Relaxed surfaces of Ho2Mo2C3 (C2/m)

Miller indices refer to the conventional cell with roughly a = 11.6 Å, b = 3.3 Å, c = 5.7 Å, beta = 111.6°. A slab's termination, or an adsorbate's site, needn't be the most stable one. Unless it was free, the lattice is the bulk crystal's, which may come from another functional.

A (31-1) slab with N added as an adsorbate (9 C, 6 Ho, 6 Mo and 1 N atoms), relaxed in RPBE with the first 13 atoms held:
22
Lattice="6.6497 0 0 2.1703 6.3173 0 0 0 21.0623" pbc="T T F"
Mo 0.988 1.846 6.711
Ho 4.56 1.366 6.836
C 2.58 3.118 6.805
C 6.203 3.194 6.838
Ho 4.327 4.84 6.828
C 2.233 6.311 6.757
Mo 7.811 4.608 7.242
Mo 5.981 3.216 8.995
Ho 0.498 0.115 9.274
C 4.955 1.474 9.281
Ho 2.763 2.833 9.288
C 4.433 4.644 9.255
C 7.648 4.621 9.307
Mo 6.103 6.054 9.532
Mo 4.318 4.653 11.33
Ho 5.318 1.531 11.749
C 5.868 6.067 11.676
Mo 2.174 1.076 11.844
Ho 7.748 4.436 11.769
C 2.824 6.16 11.753
C 3.251 3.177 12.182
N 2.44 2.617 13.072

A (31-1) slab with N added as an adsorbate (9 C, 6 Ho, 6 Mo and 1 N atoms), relaxed in RPBE with the first 13 atoms held:
22
Lattice="6.6497 0 0 2.1703 6.3173 0 0 0 21.0623" pbc="T T F"
Mo 0.988 1.846 6.711
Ho 4.56 1.366 6.836
C 2.58 3.118 6.805
C 6.203 3.194 6.838
Ho 4.327 4.84 6.828
C 2.233 6.311 6.757
Mo 7.811 4.608 7.242
Mo 5.981 3.216 8.995
Ho 0.498 0.115 9.274
C 4.955 1.474 9.281
Ho 2.763 2.833 9.288
C 4.433 4.644 9.255
C 7.648 4.621 9.307
Mo 6.149 6.016 9.617
Mo 4.282 4.697 11.339
C 3.284 2.955 11.741
C 2.888 6.024 11.656
C 5.917 6.021 11.677
Ho 5.366 1.579 11.818
Ho 7.779 4.329 11.861
Mo 2.004 1.323 12.082
N 7.331 2.303 12.848

A (31-1) slab (9 C, 6 Ho and 6 Mo atoms), relaxed in RPBE with the first 13 atoms held:
21
Lattice="6.6497 0 0 2.1703 6.3173 0 0 0 21.0623" pbc="T T F"
Mo 0.988 1.846 6.711
Ho 4.56 1.366 6.836
C 2.58 3.118 6.805
C 6.203 3.194 6.838
Ho 4.327 4.84 6.828
C 2.233 6.311 6.757
Mo 7.811 4.608 7.242
Mo 5.981 3.216 8.995
Ho 0.498 0.115 9.274
C 4.955 1.474 9.281
Ho 2.763 2.833 9.288
C 4.433 4.644 9.255
C 7.648 4.621 9.307
Mo 6.1 6.049 9.566
Mo 4.27 4.657 11.32
Ho 5.347 1.58 11.727
Ho 7.757 4.423 11.733
C 5.877 6.069 11.722
Mo 2.272 1.102 11.848
C 3.2 2.954 11.809
C 2.852 6.146 11.76
